Relaxed structures from a DFT study of a Ge dangling bond (backed by three Ge) near the interface of Al2O3 on Ge(001)

They can include metastable forms and reference structures, such as a clean host or a free molecule. Learned potentials proposed many of the starting structures, and made any amorphous part.

A reaction's end (Al52Ge96H4O90, charge +1, net moment 1 μB), relaxed in r2SCAN:
242
Lattice="11.3521 0 0 0 11.3521 0 0.9681 0.4424 29.8057" pbc="T T T"
O 8.55 8.704 0.088
Ge 5.053 10.535 0.436
Ge 2.087 1.941 0.505
Ge 4.42 4.197 0.486
Ge 7.501 1.387 0.703
Ge 10.614 4.835 0.739
Ge 1.091 6.503 0.816
Ge 7.479 7.403 0.845
Ge 9.906 9.675 0.883
Ge 3.372 0.276 1.881
Ge 5.99 2.884 1.93
Ge 0.317 2.986 1.916
Ge 3.096 5.696 1.959
Ge 5.852 8.754 1.993
Ge 8.865 5.801 2.107
Ge 0.259 8.425 2.085
Ge 8.791 11.368 2.202
Ge 1.784 10.066 3.225
Ge 4.494 7.196 3.343
Ge 10.317 1.494 3.391
Ge 7.366 4.351 3.38
Ge 4.658 1.526 3.507
Ge 1.783 4.248 3.464
Ge 10.205 7.173 3.631
Ge 7.36 9.942 3.552
Ge 8.83 2.904 4.786
Ge 5.954 5.783 4.791
Ge 3.105 8.614 4.771
Ge 0.389 11.419 4.784
Ge 3.182 2.874 4.901
Ge 0.333 5.678 4.875
Ge 6.001 11.404 4.927
Ge 8.784 8.58 4.984
Ge 1.725 7.163 6.243
Ge 1.771 1.441 6.292
Ge 7.454 1.482 6.277
Ge 4.585 4.336 6.258
Ge 10.247 4.277 6.269
Ge 7.362 7.125 6.317
Ge 4.544 9.957 6.266
Ge 10.276 10.03 6.255
Ge 0.325 2.865 7.685
Ge 6.001 2.888 7.665
Ge 3.147 5.729 7.663
Ge 8.817 5.691 7.677
Ge 5.944 8.543 7.721
Ge 0.288 8.555 7.662
Ge 3.168 11.366 7.707
Ge 8.873 11.422 7.706
Ge 4.606 1.441 9.113
Ge 10.293 1.472 9.137
Ge 1.747 4.298 9.117
Ge 7.415 4.275 9.094
Ge 4.543 7.084 9.129
Ge 10.23 7.115 9.099
Ge 1.71 9.957 9.073
Ge 7.406 9.984 9.094
Ge 3.155 2.825 10.534
Ge 8.85 2.892 10.506
Ge 5.966 5.626 10.52
Ge 11.657 5.703 10.545
Ge 3.076 8.506 10.465
Ge 8.778 8.509 10.501
Ge 0.368 11.39 10.529
Ge 6.042 11.409 10.569
Ge 4.512 9.903 11.815
Ge 10.243 9.96 11.834
Ge 7.376 7.031 11.925
Ge 1.794 1.401 12.035
Ge 7.511 1.512 11.995
Ge 4.628 4.142 11.988
Ge 10.248 4.263 11.973
Ge 1.698 7.15 11.983
Ge 5.869 8.462 13.219
Ge 3.178 5.644 13.258
Ge 8.947 11.36 13.327
Ge 11.588 2.754 13.412
Ge 8.762 5.627 13.392
Ge 11.576 8.648 13.361
Ge 3.274 11.271 13.418
Ge 6.075 2.78 13.558
Ge 7.081 10.2 14.403
Ge 1.644 4.343 14.625
Ge 9.982 7.333 14.704
Ge 5.277 0.653 14.759
Ge 4.457 7.07 14.758
Ge 1.665 10.053 14.849
Ge 10.282 1.333 15.024
Ge 7.566 4.171 15.057
H 3.905 1.877 15.662
Ge 11.556 5.888 15.864
Ge 8.292 8.794 16.025
Ge 6.258 6.03 16.066
Ge 2.684 8.23 16.072
Ge 2.877 2.893 16.166
Ge 8.344 2.123 16.305
Ge 0.666 0.324 16.558
O 1.352 7.031 16.837
O 7.122 7.551 16.806
H 10.935 5.118 17.043
Ge 6.281 0.444 17.086
O 1.652 1.909 17.165
O 6.207 3.256 17.388
O 3.352 9.034 17.445
O 8.909 9.693 17.377
O 3.431 3.592 17.706
O 5.747 5.865 17.814
O 6.02 10.157 17.922
O 8.831 2.491 18.044
O 11.734 10.901 18.076
Al 5.129 4.244 18.39
Al 0.979 6.76 18.611
Al 6.598 7.268 18.597
Al 4.569 9.395 18.551
Al 1.791 3.171 18.656
O 6.043 1.182 18.779
Al 7.142 2.631 18.821
O 1.648 5.117 18.876
O 11.401 3.091 19.101
Al 8.628 9.468 19.078
O 1.34 8.278 19.303
O 10.724 6.237 19.367
O 8.105 7.754 19.36
Al 11.836 9.772 19.424
O 5.209 8.015 19.471
Al 9.857 2.263 19.611
O 6.593 3.98 19.79
O 4.333 4.811 19.843
O 10.194 9.163 19.856
O 4.314 10.583 19.851
O 7.736 10.637 20.021
Al 6.037 11.23 19.971
Al 11.188 4.621 20.114
O 8.065 1.965 20.265
O 2.482 3.053 20.286
Al 2.695 4.977 20.383
Al 9.867 7.458 20.392
O 10.187 0.741 20.601
O 9.722 3.813 20.736
O 1.346 10.759 20.73
O 3.018 6.66 21.084
Al 3.081 10.594 21.127
Al 5.589 4.483 21.152
Al 4.587 7.636 21.207
O 1.074 5.055 21.338
Al 8.309 0.416 21.394
O 5.702 6.229 21.516
Al 8.289 3.205 21.556
O 6.254 0.478 21.657
Al 11.553 0.49 21.673
O 8.8 7 21.797
O 11.19 7.442 21.769
Al 2.681 2.436 21.931
Al 1.451 6.712 21.949
O 3.447 0.74 22.041
O 3.566 9.085 21.965
O 4.535 3.382 22.089
O 6.279 8.52 22.123
Al 7.098 6.965 22.27
O 0.927 1.935 22.35
O 7.198 4.309 22.361
O 8.664 1.77 22.564
O 8.397 10.418 22.737
Al 5.021 0.731 22.918
Al 10.035 7.139 23.087
O 11.246 10.919 23.167
Al 6.806 9.738 23.266
O 2.558 3.276 23.547
O 1.761 6.746 23.616
Al 3.908 9.169 23.73
O 5.214 10.482 23.703
Al 4.284 3.5 23.85
O 7.41 6.475 23.95
Al 9.743 10.305 24
Al 0.869 2.716 24.089
Al 7.097 4.623 24.139
O 10.391 5.824 24.237
O 9.947 8.502 24.185
O 4.886 1.865 24.269
Al 8.835 1.89 24.279
O 10.275 2.925 24.427
O 4.492 7.704 24.377
O 5.287 4.844 24.519
O 7.366 2.827 24.617
O 2.625 10.071 24.617
Al 1.053 10.942 24.566
Al 12.145 5.954 24.729
O 7.125 9.089 24.933
O 9.021 11.63 25.006
O 1.299 1.256 25.076
O 0.84 4.269 25.201
Al 9.949 4.431 25.412
Al 4.881 6.413 25.438
Al 7.665 7.425 25.431
O 11.22 10.085 25.58
O 8.161 4.774 25.703
Al 5.191 1.484 26.024
Al 10.72 8.284 25.959
O 12.015 7.003 26.146
O 6.588 11.735 26.2
O 3.733 0.599 26.425
Al 7.303 3.294 26.383
O 9.068 7.641 26.446
Al 6.448 9.983 26.376
Al 3.248 10.163 26.373
O 6.333 6.873 26.489
O 2.763 3.122 26.643
O 3.75 5.907 26.697
Al 2.141 1.461 26.788
O 5.637 3.008 26.802
Al 8.401 11.717 26.762
O 8.493 2.183 26.972
Al 0.915 3.857 26.981
O 2.756 8.523 26.964
O 4.877 9.612 26.968
O 10.448 4.067 27.069
O 1.706 10.982 27.228
Al 2.137 6.85 27.28
O 7.952 9.983 27.372
Al 11.276 10.597 27.449
O 11.95 2.19 27.518
O 10.002 0.422 27.574
Al 3.479 4.364 27.604
O 10.73 8.933 27.664
Al 10.149 2.296 27.798
O 1.786 5.104 27.876
Al 9.008 8.67 27.996
Al 6.398 6.808 28.3
Al 3.872 8.613 28.45
O 6.258 5.164 28.876
O 8.003 7.446 28.908
H 5.585 10.479 28.892
O 2.642 1.357 28.952
O 2.538 7.34 28.98
Al 2.143 11.04 29.004
O 5.241 7.777 29.067
H 10.992 5.013 29.174
O 11.78 10.8 29.317
O 3.972 3.763 29.353
O 9.637 2.585 29.472
O 3.307 9.926 29.467
O 7.353 0.707 29.668

A reaction's end (Al52Ge96H4O90, charge +1, net moment 1 μB), relaxed in r2SCAN:
242
Lattice="11.3521 0 0 0 11.3521 0 0.9681 0.4424 29.8057" pbc="T T T"
O 8.523 8.748 0.088
Ge 5.013 10.573 0.406
Ge 2.062 1.958 0.517
Ge 4.398 4.23 0.474
Ge 7.481 1.424 0.677
Ge 10.591 4.877 0.714
Ge 1.073 6.54 0.802
Ge 7.46 7.445 0.824
Ge 9.879 9.709 0.87
Ge 3.355 0.319 1.887
Ge 5.978 2.938 1.917
Ge 0.297 3.04 1.91
Ge 3.078 5.743 1.951
Ge 5.827 8.802 1.965
Ge 8.851 5.854 2.093
Ge 0.246 8.475 2.071
Ge 8.775 0.067 2.188
Ge 1.758 10.127 3.211
Ge 4.467 7.26 3.322
Ge 10.285 1.561 3.377
Ge 7.342 4.414 3.362
Ge 4.635 1.599 3.492
Ge 1.758 4.313 3.456
Ge 7.329 10.007 3.529
Ge 10.186 7.236 3.612
Ge 0.364 0.14 4.772
Ge 8.804 2.983 4.78
Ge 5.934 5.86 4.776
Ge 3.084 8.689 4.759
Ge 5.982 0.137 4.909
Ge 3.161 2.952 4.901
Ge 0.315 5.751 4.869
Ge 8.77 8.654 4.968
Ge 4.562 4.432 6.247
Ge 1.7 7.249 6.229
Ge 4.519 10.057 6.236
Ge 10.253 10.112 6.242
Ge 1.734 1.526 6.278
Ge 7.42 1.57 6.265
Ge 10.218 4.366 6.251
Ge 7.344 7.205 6.296
Ge 8.841 0.161 7.69
Ge 0.284 2.958 7.672
Ge 5.98 2.997 7.666
Ge 3.131 5.84 7.662
Ge 8.806 5.789 7.675
Ge 0.277 8.653 7.665
Ge 5.935 8.659 7.679
Ge 3.141 11.461 7.692
Ge 4.566 1.552 9.088
Ge 10.24 1.567 9.117
Ge 1.709 4.401 9.077
Ge 7.409 4.38 9.094
Ge 4.534 7.244 9.09
Ge 10.21 7.227 9.098
Ge 1.704 10.057 9.075
Ge 7.385 10.077 9.08
Ge 6.004 0.163 10.535
Ge 3.102 2.944 10.504
Ge 8.806 2.967 10.536
Ge 5.988 5.827 10.463
Ge 11.65 5.817 10.53
Ge 3.098 8.645 10.498
Ge 8.785 8.653 10.524
Ge 11.675 11.494 10.497
Ge 4.567 4.396 11.817
Ge 10.257 4.35 11.938
Ge 7.349 7.219 11.943
Ge 4.51 10.08 11.865
Ge 10.233 10.114 11.875
Ge 1.699 1.522 11.986
Ge 7.434 1.56 12.004
Ge 1.7 7.268 11.961
Ge 5.938 3.038 13.313
Ge 3.176 5.777 13.255
Ge 8.834 5.789 13.318
Ge 5.869 8.672 13.306
Ge 11.621 8.763 13.35
Ge 11.566 2.871 13.446
Ge 3.141 11.436 13.396
Ge 8.947 11.513 13.413
Ge 1.806 4.314 14.639
Ge 7.358 10.088 14.603
Ge 4.652 1.489 14.73
Ge 4.472 7.21 14.747
Ge 10.196 7.307 14.687
Ge 7.462 4.331 14.759
Ge 1.637 10.151 14.903
Ge 10.136 1.632 15.115
Ge 11.763 5.876 15.835
Ge 6.438 0.471 15.993
Ge 6.268 6.062 15.993
Ge 8.562 8.579 16.034
Ge 3.111 2.794 16.105
Ge 2.764 8.354 16.166
Ge 7.879 2.48 16.402
Ge 0.574 0.449 16.581
O 7.472 7.239 16.666
O 1.492 7.054 16.828
H 11.037 5.181 16.999
O 1.767 1.911 17.087
O 6.369 3.137 17.37
O 9.098 9.509 17.38
H 5.93 11.524 17.393
O 3.576 9.131 17.463
O 3.583 3.55 17.645
O 5.777 5.85 17.716
O 8.693 2.315 18.056
O 11.708 11.002 18.087
O 6.466 9.148 18.187
Al 5.236 4.23 18.402
Al 1.833 3.149 18.579
Al 0.989 6.755 18.601
Al 6.589 7.35 18.56
Al 4.775 9.175 18.691
O 1.684 5.084 18.809
Al 7.041 2.405 18.996
O 11.401 3.055 18.978
Al 8.349 9.369 18.992
O 5.773 1.264 19.206
O 1.27 8.33 19.183
O 10.746 6.204 19.331
O 8.135 7.574 19.388
Al 11.694 9.778 19.393
Al 9.861 2.213 19.544
O 5.049 7.675 19.577
O 6.591 3.951 19.721
O 4.356 4.778 19.83
O 10.059 9.159 19.834
O 4.446 10.393 19.925
Al 11.191 4.575 20.039
O 7.698 10.651 20.046
O 2.487 3.005 20.225
Al 6.013 11.287 20.222
Al 2.701 4.922 20.342
Al 9.781 7.431 20.333
O 8.099 1.887 20.356
O 10.252 0.687 20.552
O 9.762 3.732 20.686
O 1.349 10.696 20.697
Al 5.617 4.421 21.141
O 2.948 6.573 21.086
Al 3.088 10.474 21.092
O 1.053 4.963 21.286
Al 4.52 7.494 21.272
Al 8.531 11.655 21.359
Al 8.409 3.111 21.624
Al 11.606 0.437 21.657
O 5.649 6.12 21.698
O 11.162 7.377 21.721
O 8.77 6.967 21.816
Al 2.715 2.383 21.875
Al 1.391 6.611 21.934
O 3.443 0.649 22.019
O 3.505 8.987 22.003
O 6.262 11.526 21.992
O 4.561 3.292 22.062
O 6.237 8.508 22.109
O 0.954 1.893 22.322
O 7.254 4.202 22.34
Al 7.067 6.973 22.285
O 8.816 1.659 22.582
O 8.491 10.328 22.681
Al 4.903 0.6 23.066
Al 10.031 7.095 23.058
Al 6.754 9.858 23.119
O 11.259 10.881 23.156
O 2.567 3.247 23.496
O 1.715 6.702 23.596
Al 4.289 3.456 23.813
Al 3.845 9.062 23.759
O 5.105 10.374 23.869
O 7.39 6.432 23.954
Al 9.749 10.241 23.98
Al 0.888 2.687 24.052
Al 7.107 4.576 24.104
O 10.378 5.777 24.233
O 9.995 8.446 24.182
O 4.823 1.826 24.319
Al 8.859 1.825 24.296
O 10.286 2.887 24.438
O 4.437 7.594 24.381
O 5.301 4.767 24.524
O 7.367 2.753 24.584
O 2.579 10.007 24.64
Al 1.038 10.902 24.557
Al 12.126 5.914 24.728
O 7.133 9.111 24.843
O 9.016 11.558 25.008
O 1.31 1.223 25.051
O 0.87 4.23 25.188
Al 9.93 4.396 25.401
Al 4.901 6.337 25.433
Al 7.644 7.458 25.375
O 11.21 10.058 25.588
O 8.151 4.708 25.682
Al 10.72 8.246 25.945
Al 5.164 1.467 26.061
O 12.017 6.966 26.15
O 6.569 11.727 26.194
Al 7.295 3.238 26.342
Al 6.415 9.967 26.278
O 9.046 7.627 26.415
Al 3.238 10.133 26.364
O 3.717 0.564 26.459
O 6.338 6.879 26.472
Al 2.117 1.426 26.749
O 2.764 3.079 26.652
O 3.772 5.868 26.714
Al 8.385 11.672 26.747
O 5.641 2.983 26.829
O 8.498 2.142 26.938
Al 0.914 3.828 26.963
O 2.756 8.495 26.968
O 4.875 9.591 26.97
O 10.451 4.046 27.058
O 1.689 10.958 27.23
Al 2.149 6.817 27.269
O 7.908 9.953 27.336
Al 11.259 10.565 27.436
O 11.937 2.154 27.493
Al 3.48 4.328 27.598
O 9.978 11.735 27.589
O 10.711 8.898 27.664
Al 10.14 2.268 27.769
O 1.787 5.07 27.874
Al 8.98 8.656 27.942
Al 6.395 6.819 28.277
Al 3.888 8.608 28.433
O 6.245 5.18 28.874
O 8.003 7.449 28.903
H 5.539 10.54 28.853
O 2.612 1.35 28.996
O 2.557 7.314 28.974
Al 2.136 11.029 28.995
O 5.253 7.783 29.081
H 10.968 5.046 29.15
O 11.77 10.791 29.31
O 9.623 2.597 29.444
O 3.965 3.76 29.367
O 3.298 9.91 29.465
O 7.318 0.746 29.667

A reaction's end (Al52Ge96H4O90, charge +1, net moment 1 μB), relaxed in r2SCAN:
242
Lattice="11.3521 0 0 0 11.3521 0 0.9681 0.4424 29.8057" pbc="T T T"
O 8.538 8.683 0.088
Ge 5.039 10.523 0.413
Ge 2.08 1.927 0.492
Ge 4.41 4.18 0.469
Ge 7.487 1.372 0.684
Ge 10.601 4.822 0.715
Ge 1.079 6.486 0.803
Ge 7.465 7.384 0.842
Ge 9.898 9.658 0.872
Ge 3.364 0.264 1.867
Ge 5.981 2.87 1.911
Ge 0.305 2.974 1.895
Ge 3.087 5.682 1.939
Ge 5.837 8.745 1.974
Ge 8.858 5.784 2.094
Ge 0.251 8.408 2.068
Ge 8.778 11.355 2.18
Ge 1.774 10.048 3.2
Ge 4.479 7.184 3.32
Ge 10.301 1.483 3.367
Ge 1.772 4.237 3.444
Ge 7.355 4.334 3.361
Ge 4.65 1.517 3.49
Ge 7.345 9.935 3.532
Ge 10.197 7.161 3.613
Ge 3.093 8.603 4.75
Ge 0.376 11.405 4.748
Ge 8.819 2.892 4.768
Ge 5.943 5.774 4.763
Ge 3.172 2.865 4.878
Ge 0.324 5.669 4.857
Ge 5.991 11.397 4.91
Ge 8.774 8.573 4.958
Ge 1.756 1.423 6.249
Ge 4.575 4.332 6.232
Ge 10.237 4.269 6.244
Ge 1.715 7.155 6.227
Ge 4.53 9.947 6.242
Ge 10.266 10.023 6.228
Ge 7.442 1.474 6.261
Ge 7.352 7.117 6.282
Ge 0.323 2.849 7.638
Ge 5.987 2.889 7.645
Ge 3.142 5.722 7.644
Ge 8.807 5.693 7.643
Ge 0.277 8.555 7.642
Ge 5.937 8.533 7.685
Ge 3.148 11.359 7.671
Ge 8.866 11.415 7.685
Ge 4.578 1.433 9.074
Ge 10.295 1.472 9.102
Ge 1.741 4.268 9.074
Ge 7.408 4.285 9.063
Ge 4.54 7.088 9.104
Ge 10.219 7.11 9.071
Ge 1.697 9.962 9.055
Ge 7.392 9.973 9.062
Ge 3.072 8.511 10.437
Ge 3.144 2.811 10.514
Ge 8.859 2.907 10.454
Ge 5.966 5.635 10.502
Ge 11.662 5.681 10.484
Ge 8.777 8.519 10.475
Ge 0.359 11.4 10.516
Ge 6.021 11.409 10.518
Ge 4.501 9.918 11.797
Ge 10.234 9.969 11.819
Ge 7.514 1.512 11.903
Ge 10.26 4.26 11.935
Ge 1.703 7.113 11.911
Ge 7.366 7.058 11.902
Ge 1.771 1.418 12.039
Ge 4.612 4.149 11.951
Ge 3.178 5.649 13.232
Ge 5.858 8.483 13.209
Ge 8.82 5.693 13.334
Ge 11.609 8.617 13.268
Ge 8.917 11.399 13.289
Ge 11.566 2.768 13.427
Ge 3.203 11.232 13.418
Ge 6.126 2.822 13.459
Ge 7.067 10.234 14.382
Ge 5.284 0.689 14.589
Ge 1.61 4.405 14.609
Ge 4.477 7.055 14.737
Ge 10.008 7.395 14.661
Ge 1.585 9.996 14.831
Ge 10.34 1.24 15.023
Ge 7.598 4.277 14.953
H 3.837 2.062 15.614
Ge 11.55 5.955 15.866
Ge 2.708 8.229 16.032
Ge 8.328 8.853 15.974
Ge 6.305 6.096 16.096
Ge 2.853 3.066 16.208
Ge 8.552 2.336 16.259
Ge 0.822 0.378 16.609
Ge 6.218 1.478 16.743
O 7.207 7.586 16.734
O 1.374 7.047 16.849
H 10.918 5.163 17.025
O 1.692 2.114 17.261
O 3.5 9.073 17.309
O 9.012 9.715 17.305
O 6.067 3.186 17.404
O 3.475 3.792 17.707
O 5.822 5.953 17.829
O 8.82 2.597 18.073
O 11.795 10.957 18.108
O 6.202 9.522 18.414
O 6.277 1.018 18.533
Al 5.106 4.389 18.459
Al 1.014 6.819 18.641
Al 6.55 7.655 18.589
Al 1.79 3.286 18.701
Al 4.462 9.21 18.693
Al 7.168 2.586 18.919
O 1.663 5.184 18.947
Al 8.709 9.497 19.005
O 11.391 3.193 19.12
O 1.475 8.343 19.268
O 10.751 6.297 19.377
O 8.156 7.803 19.358
Al 11.895 9.798 19.428
Al 9.895 2.323 19.646
O 4.963 7.775 19.593
O 6.476 3.954 19.72
Al 6.161 10.984 19.713
O 10.266 9.16 19.806
O 4.29 10.596 19.766
O 4.304 4.885 19.926
O 7.922 10.7 19.968
Al 11.173 4.689 20.153
O 8.085 2.023 20.322
O 2.482 3.102 20.32
Al 9.816 7.49 20.376
Al 2.666 5.009 20.477
O 10.242 0.819 20.594
O 9.738 3.852 20.799
O 1.37 10.768 20.75
Al 3.117 10.601 21.095
Al 5.584 4.464 21.182
O 2.952 6.642 21.224
Al 4.524 7.552 21.314
Al 8.258 0.404 21.394
O 1.024 5.061 21.411
O 6.272 0.385 21.492
Al 11.572 0.499 21.675
Al 8.378 3.183 21.667
O 5.641 6.163 21.698
O 8.78 6.97 21.793
O 11.151 7.468 21.782
Al 2.711 2.421 21.937
O 3.477 0.739 22.008
Al 1.384 6.719 22.027
O 3.571 9.098 21.965
O 4.58 3.301 22.087
O 6.294 8.493 22.108
Al 7.086 6.938 22.285
O 0.96 1.928 22.371
O 7.216 4.277 22.356
O 8.671 1.708 22.607
O 8.391 10.398 22.735
Al 5.086 0.724 22.808
Al 10.001 7.125 23.094
O 11.241 10.916 23.165
Al 6.812 9.704 23.254
O 2.594 3.272 23.553
O 1.692 6.806 23.687
Al 3.921 9.196 23.717
O 5.245 10.49 23.66
Al 4.322 3.454 23.848
O 7.435 6.453 23.961
Al 9.738 10.289 23.985
Al 0.897 2.711 24.089
Al 7.1 4.613 24.142
O 4.93 1.813 24.226
O 9.927 8.49 24.198
Al 8.843 1.857 24.322
O 10.363 5.808 24.253
O 4.489 7.706 24.348
O 10.268 2.914 24.431
O 5.294 4.824 24.517
O 7.376 2.816 24.612
O 2.634 10.072 24.614
Al 1.054 10.931 24.556
Al 12.106 5.944 24.766
O 7.115 9.066 24.931
O 9.027 11.591 25.025
O 1.3 1.245 25.079
O 0.846 4.254 25.199
Al 9.927 4.412 25.421
Al 4.87 6.408 25.414
Al 7.665 7.41 25.437
O 11.237 10.065 25.581
O 8.146 4.757 25.724
Al 5.196 1.444 25.986
Al 10.712 8.275 25.965
O 11.981 6.976 26.192
O 6.593 11.707 26.2
O 3.733 0.582 26.413
Al 7.291 3.271 26.38
Al 6.445 9.957 26.372
Al 3.242 10.147 26.366
O 6.319 6.865 26.479
O 9.062 7.622 26.458
O 2.756 3.103 26.64
O 3.741 5.893 26.676
Al 2.143 1.441 26.785
O 5.623 2.972 26.776
Al 8.396 11.687 26.773
O 8.496 2.16 26.95
Al 0.917 3.835 26.979
O 2.751 8.504 26.955
O 4.871 9.595 26.965
O 10.45 4.047 27.07
O 1.709 10.965 27.229
Al 2.129 6.832 27.276
O 7.941 9.958 27.381
Al 11.276 10.585 27.442
O 11.948 2.168 27.52
Al 3.48 4.348 27.586
O 9.996 11.755 27.585
O 10.718 8.929 27.668
Al 10.148 2.278 27.791
O 1.79 5.082 27.877
Al 9.002 8.65 28.001
Al 6.388 6.79 28.288
Al 3.868 8.596 28.44
O 2.645 1.335 28.945
O 6.241 5.143 28.854
O 7.993 7.422 28.909
H 5.567 10.471 28.87
O 2.533 7.326 28.972
Al 2.143 11.02 29.001
O 5.234 7.757 29.063
H 10.975 5.001 29.152
O 3.968 3.742 29.342
O 11.78 10.786 29.316
O 9.62 2.58 29.459
O 3.305 9.904 29.467
O 7.34 0.695 29.645
